Relaxed structures from a DFT study of atomic Si on the stepped Ir(211) surface; 1.4 Si atoms/nm²

They can include metastable forms, forms that only their symmetry keeps from distorting, and reference structures, such as a clean host or a free molecule. Many lattices were held, and may come from another functional. Learned potentials proposed many of the starting structures, and made any amorphous part.

A slab (56 Ir and 1 Si atoms), relaxed in rev-vdW-DF2 with the first 16 atoms held:
57
Lattice="8.6346 0 0 -1.7269 8.4602 0 0 0 23.7" pbc="T T F"
Ir 4.317 1.762 5.5
Ir 6.044 3.878 5.5
Ir -0.864 5.993 5.5
Ir 0.864 8.108 5.5
Ir 6.908 1.41 6.288
Ir 0 3.525 6.288
Ir 1.727 5.64 6.288
Ir 3.454 7.755 6.288
Ir 0.864 1.058 7.076
Ir 2.59 3.173 7.076
Ir 4.317 5.288 7.076
Ir 6.044 7.403 7.076
Ir 3.454 0.705 7.865
Ir 5.181 2.82 7.865
Ir 6.908 4.935 7.865
Ir 0 7.05 7.865
Ir 6.064 0.337 8.624
Ir 7.789 2.453 8.624
Ir 0.883 4.566 8.624
Ir 2.607 6.684 8.621
Ir 1.739 2.107 9.429
Ir 3.469 4.224 9.421
Ir 5.19 6.332 9.42
Ir -1.716 8.45 9.429
Ir 4.327 1.754 10.207
Ir 6.052 3.872 10.208
Ir -0.853 5.985 10.207
Ir 0.874 8.099 10.212
Ir 6.917 1.401 10.981
Ir 0.011 3.518 10.981
Ir 1.736 5.638 10.976
Ir 3.458 7.747 10.976
Ir 0.872 1.051 11.777
Ir 2.604 3.184 11.765
Ir 4.324 5.283 11.787
Ir 6.036 7.388 11.764
Ir 5.179 2.822 12.549
Ir 6.906 4.938 12.55
Ir 3.443 0.708 12.565
Ir -0.004 7.061 12.565
Ir 6.068 0.331 13.333
Ir 7.795 2.449 13.313
Ir 0.89 4.565 13.333
Ir 2.606 6.686 13.331
Ir 1.78 2.132 14.155
Ir 3.479 4.223 14.198
Ir 5.193 6.323 14.198
Ir 6.902 8.406 14.155
Ir 4.346 1.766 14.874
Ir 6.066 3.86 14.878
Ir -0.861 5.964 14.874
Ir 0.83 8.135 14.996
Ir 6.892 1.413 15.604
Ir -0.005 3.54 15.603
Ir 1.673 5.69 15.577
Ir 3.394 7.799 15.577
Si 0.709 1.183 16.13

A slab (56 Ir and 1 Si atoms), relaxed in rev-vdW-DF2 with the first 16 atoms held:
57
Lattice="8.6346 0 0 -1.7269 8.4602 0 0 0 23.7" pbc="T T F"
Ir 4.317 1.762 5.5
Ir 6.044 3.878 5.5
Ir -0.864 5.993 5.5
Ir 0.864 8.108 5.5
Ir 6.908 1.41 6.288
Ir 0 3.525 6.288
Ir 1.727 5.64 6.288
Ir 3.454 7.755 6.288
Ir 0.864 1.058 7.076
Ir 2.59 3.173 7.076
Ir 4.317 5.288 7.076
Ir 6.044 7.403 7.076
Ir 3.454 0.705 7.865
Ir 5.181 2.82 7.865
Ir 6.908 4.935 7.865
Ir 0 7.05 7.865
Ir 6.064 0.338 8.619
Ir 7.786 2.455 8.613
Ir 0.882 4.566 8.619
Ir 2.61 6.682 8.629
Ir 1.728 2.115 9.42
Ir 3.462 4.215 9.417
Ir 5.198 6.34 9.417
Ir -1.726 8.459 9.42
Ir 4.326 1.765 10.211
Ir 6.04 3.881 10.213
Ir -0.864 5.984 10.211
Ir 0.863 8.108 10.21
Ir 6.922 1.406 10.978
Ir 0.007 3.512 10.979
Ir 1.736 5.627 10.974
Ir 3.469 7.749 10.975
Ir 0.864 1.057 11.79
Ir 2.603 3.169 11.787
Ir 4.334 5.274 11.827
Ir 6.05 7.391 11.787
Ir 3.439 0.742 12.549
Ir -0.04 7.057 12.549
Ir 5.19 2.825 12.569
Ir 6.904 4.925 12.57
Ir 6.089 0.335 13.285
Ir 7.789 2.453 13.335
Ir 0.889 4.542 13.285
Ir 2.579 6.707 13.282
Ir 1.779 2.156 14.205
Si 4.312 5.292 14.223
Ir 6.878 8.401 14.206
Ir 0.847 8.121 14.846
Ir 4.34 1.659 14.892
Ir -0.757 5.991 14.892
Ir 6.07 3.856 15.081
Ir 1.692 5.685 15.541
Ir 3.403 7.78 15.541
Ir 6.891 1.389 15.572
Ir 0.017 3.546 15.572
Ir 3.296 3.794 15.668
Ir 5.576 6.586 15.668

A slab (56 Ir and 1 Si atoms), relaxed in rev-vdW-DF2 with the first 16 atoms held:
57
Lattice="8.6346 0 0 -1.7269 8.4602 0 0 0 23.7" pbc="T T F"
Ir 4.317 1.762 5.5
Ir 6.044 3.878 5.5
Ir -0.864 5.993 5.5
Ir 0.864 8.108 5.5
Ir 6.908 1.41 6.288
Ir 0 3.525 6.288
Ir 1.727 5.64 6.288
Ir 3.454 7.755 6.288
Ir 0.864 1.058 7.076
Ir 2.59 3.173 7.076
Ir 4.317 5.288 7.076
Ir 6.044 7.403 7.076
Ir 3.454 0.705 7.865
Ir 5.181 2.82 7.865
Ir 6.908 4.935 7.865
Ir 0 7.05 7.865
Ir 6.064 0.336 8.627
Ir 7.787 2.457 8.621
Ir 0.882 4.57 8.619
Ir 2.613 6.683 8.626
Ir 0.017 0.001 9.404
Ir 1.73 2.108 9.417
Ir 3.459 4.218 9.42
Ir 5.193 6.336 9.437
Ir 4.325 1.763 10.21
Ir 6.05 3.878 10.216
Ir -0.857 5.986 10.208
Ir 0.866 8.104 10.207
Ir 6.917 1.406 10.976
Ir 0.01 3.515 10.976
Ir 1.733 5.635 10.975
Ir 3.462 7.746 10.985
Ir 0.88 1.052 11.767
Ir 2.596 3.175 11.78
Ir 4.321 5.291 11.831
Ir 6.056 7.408 11.776
Ir 3.454 0.709 12.547
Ir 5.186 2.838 12.561
Ir 6.887 4.938 12.59
Ir -0.009 7.052 12.556
Ir 6.071 0.31 13.348
Ir 7.811 2.431 13.309
Ir 0.872 4.57 13.317
Ir 2.592 6.692 13.299
Si 5.454 6.521 14.082
Ir 0.042 0.021 14.204
Ir 1.757 2.106 14.19
Ir 3.404 4.166 14.167
Ir 4.32 1.762 14.87
Ir -0.827 5.99 14.915
Ir 0.86 8.099 14.874
Ir 6.063 3.824 14.986
Ir 6.855 1.457 15.569
Ir -0.037 3.567 15.566
Ir 1.773 5.671 15.596
Ir 3.386 7.825 15.587
Ir 4.488 5.57 15.96

A slab (56 Ir and 1 Si atoms), relaxed in rev-vdW-DF2 with the first 16 atoms held:
57
Lattice="8.6346 0 0 -1.7269 8.4602 0 0 0 23.7" pbc="T T F"
Ir 4.317 1.762 5.5
Ir 6.044 3.878 5.5
Ir -0.864 5.993 5.5
Ir 0.864 8.108 5.5
Ir 6.908 1.41 6.288
Ir 0 3.525 6.288
Ir 1.727 5.64 6.288
Ir 3.454 7.755 6.288
Ir 0.864 1.058 7.076
Ir 2.59 3.173 7.076
Ir 4.317 5.288 7.076
Ir 6.044 7.403 7.076
Ir 3.454 0.705 7.865
Ir 5.181 2.82 7.865
Ir 6.908 4.935 7.865
Ir 0 7.05 7.865
Ir 6.069 0.34 8.625
Ir 7.789 2.453 8.627
Ir 0.881 4.561 8.624
Ir 2.612 6.68 8.62
Ir 1.734 2.107 9.428
Ir 3.467 4.219 9.433
Ir 5.195 6.334 9.433
Ir -1.718 8.455 9.428
Ir 4.316 1.749 10.184
Ir 6.05 3.873 10.214
Ir -0.85 5.997 10.185
Ir 0.863 8.108 10.213
Ir 6.915 1.411 10.986
Ir 0.001 3.519 10.986
Ir 1.735 5.636 10.966
Ir 3.46 7.748 10.966
Ir 0.879 1.045 11.795
Ir 2.59 3.167 11.781
Ir 4.322 5.284 11.791
Ir 6.05 7.405 11.781
Ir 3.466 0.717 12.532
Ir -0.01 7.037 12.532
Ir 5.193 2.823 12.582
Ir 6.908 4.923 12.582
Ir 6.064 0.364 13.317
Ir 0.856 4.562 13.316
Ir 2.604 6.687 13.305
Ir 7.807 2.439 13.352
Ir 1.747 2.101 14.208
Ir 3.418 4.22 14.175
Ir 5.183 6.382 14.175
Ir -1.71 8.444 14.208
Si 5.778 4.093 14.669
Ir 4.299 1.715 14.88
Ir -0.822 6.02 14.881
Ir 0.864 8.107 14.869
Ir 6.857 1.287 15.617
Ir 0.118 3.6 15.618
Ir 1.705 5.696 15.58
Ir 3.395 7.766 15.58
Ir 6.548 3.475 16.692

A slab (56 Ir and 1 Si atoms), relaxed in rev-vdW-DF2 with the first 16 atoms held:
57
Lattice="8.6346 0 0 -1.7269 8.4602 0 0 0 23.7" pbc="T T F"
Ir 4.317 1.762 5.5
Ir 6.044 3.878 5.5
Ir -0.864 5.993 5.5
Ir 0.864 8.108 5.5
Ir 6.908 1.41 6.288
Ir 0 3.525 6.288
Ir 1.727 5.64 6.288
Ir 3.454 7.755 6.288
Ir 0.864 1.058 7.076
Ir 2.59 3.173 7.076
Ir 4.317 5.288 7.076
Ir 6.044 7.403 7.076
Ir 3.454 0.705 7.865
Ir 5.181 2.82 7.865
Ir 6.908 4.935 7.865
Ir 0 7.05 7.865
Ir 6.068 0.336 8.626
Ir 7.79 2.447 8.626
Ir 0.886 4.561 8.632
Ir 2.609 6.684 8.626
Ir 1.742 2.105 9.447
Ir 5.197 6.343 9.407
Ir -1.713 8.452 9.434
Ir 3.463 4.219 9.459
Ir 4.316 1.769 10.223
Ir 6.047 3.872 10.21
Ir -0.854 5.988 10.204
Ir 0.863 8.108 10.205
Ir 6.919 1.397 10.98
Ir 0.016 3.506 10.978
Ir 1.73 5.64 10.968
Ir 3.46 7.757 10.97
Ir 4.331 5.303 11.747
Ir 0.87 1.047 11.805
Si 2.539 3.074 11.764
Ir 6.044 7.383 11.788
Ir 5.196 2.812 12.549
Ir 3.44 0.732 12.556
Ir 6.905 4.926 12.568
Ir -0.006 7.046 12.554
Ir 6.047 0.344 13.333
Ir 7.777 2.445 13.34
Ir 0.87 4.54 13.284
Ir 2.613 6.675 13.305
Ir 3.383 4.186 13.887
Ir 1.683 2.061 14.214
Ir 5.192 6.336 14.177
Ir 6.911 8.415 14.218
Ir -0.832 5.975 14.872
Ir 0.876 8.045 14.878
Ir 4.266 1.728 14.961
Ir 6.043 3.908 14.977
Ir 6.845 1.439 15.589
Ir -0.063 3.552 15.588
Ir 1.828 5.521 15.591
Ir 3.406 7.78 15.57
Ir 3.807 3.925 16.303

A slab (56 Ir and 1 Si atoms), relaxed in rev-vdW-DF2 with the first 16 atoms held:
57
Lattice="8.6346 0 0 -1.7269 8.4602 0 0 0 23.7" pbc="T T F"
Ir 4.317 1.762 5.5
Ir 6.044 3.878 5.5
Ir -0.864 5.993 5.5
Ir 0.864 8.108 5.5
Ir 6.908 1.41 6.288
Ir 0 3.525 6.288
Ir 1.727 5.64 6.288
Ir 3.454 7.755 6.288
Ir 0.864 1.058 7.076
Ir 2.59 3.173 7.076
Ir 4.317 5.288 7.076
Ir 6.044 7.403 7.076
Ir 3.454 0.705 7.865
Ir 5.181 2.82 7.865
Ir 6.908 4.935 7.865
Ir 0 7.05 7.865
Ir 6.057 0.338 8.619
Ir 7.793 2.449 8.628
Ir 0.885 4.565 8.625
Ir 2.611 6.684 8.622
Ir 1.743 2.096 9.444
Ir 3.467 4.225 9.439
Ir 5.197 6.342 9.417
Ir -1.72 8.446 9.421
Ir 4.331 1.75 10.219
Ir 6.051 3.876 10.205
Ir -0.859 5.986 10.2
Ir 0.874 8.097 10.215
Ir 6.908 1.399 10.972
Ir 0.01 3.515 10.976
Ir 1.732 5.644 10.973
Ir 3.455 7.758 10.975
Ir 0.894 1.048 11.811
Ir 2.605 3.145 11.793
Ir 4.314 5.291 11.798
Ir 6.05 7.394 11.775
Ir 6.908 4.939 12.541
Ir -0.008 7.046 12.541
Si 3.449 0.73 12.623
Ir 5.176 2.836 12.555
Ir 6.039 0.352 13.3
Ir 7.785 2.452 13.319
Ir 0.874 4.573 13.296
Ir 2.595 6.708 13.303
Ir 1.704 2.069 14.192
Ir 3.5 4.246 14.176
Ir 5.212 6.338 14.179
Ir -1.713 8.436 14.186
Ir 0.875 8.107 14.832
Ir 4.276 1.776 14.897
Ir 6.094 3.886 14.881
Ir -0.852 5.984 14.867
Ir 6.835 1.45 15.561
Ir -0.026 3.543 15.595
Ir 1.73 5.675 15.588
Ir 3.394 7.813 15.558
Ir 2.454 3.283 16.31

A slab (56 Ir and 1 Si atoms), relaxed in rev-vdW-DF2 with the first 16 atoms held:
57
Lattice="8.6346 0 0 -1.7269 8.4602 0 0 0 23.7" pbc="T T F"
Ir 4.317 1.762 5.5
Ir 6.044 3.878 5.5
Ir -0.864 5.993 5.5
Ir 0.864 8.108 5.5
Ir 6.908 1.41 6.288
Ir 0 3.525 6.288
Ir 1.727 5.64 6.288
Ir 3.454 7.755 6.288
Ir 0.864 1.058 7.076
Ir 2.59 3.173 7.076
Ir 4.317 5.288 7.076
Ir 6.044 7.403 7.076
Ir 3.454 0.705 7.865
Ir 5.181 2.82 7.865
Ir 6.908 4.935 7.865
Ir 0 7.05 7.865
Ir 6.062 0.338 8.629
Ir 7.789 2.453 8.629
Ir 0.881 4.572 8.621
Ir 2.604 6.682 8.621
Ir 1.746 2.124 9.4
Ir 3.46 4.225 9.44
Ir 5.176 6.325 9.399
Ir -1.717 8.452 9.42
Ir 4.322 1.755 10.211
Ir 6.053 3.875 10.211
Ir -0.857 5.987 10.211
Ir 0.87 8.103 10.211
Ir 6.911 1.408 10.979
Ir 0.013 3.525 10.977
Ir 1.743 5.627 10.982
Ir 3.457 7.743 10.977
Ir 0.895 1.07 11.763
Ir 2.595 3.164 11.798
Ir 4.327 5.286 11.797
Ir 6.039 7.37 11.762
Ir 3.433 0.706 12.562
Ir 5.174 2.826 12.553
Ir 6.902 4.956 12.563
Ir -0.009 7.058 12.592
Ir 6.055 0.326 13.33
Ir 7.799 2.463 13.33
Ir 0.882 4.575 13.334
Ir 2.602 6.68 13.334
Si 8.513 0.099 13.712
Ir 3.481 4.208 14.215
Ir 1.749 2.106 14.254
Ir 5.194 6.326 14.253
Ir 4.349 1.752 14.885
Ir 6.061 3.849 14.885
Ir -0.874 5.891 14.969
Ir 0.962 8.139 14.969
Ir 6.925 1.396 15.587
Ir -0.03 3.541 15.595
Ir 1.703 5.66 15.591
Ir 3.433 7.781 15.595
Ir -1.444 8.231 15.856
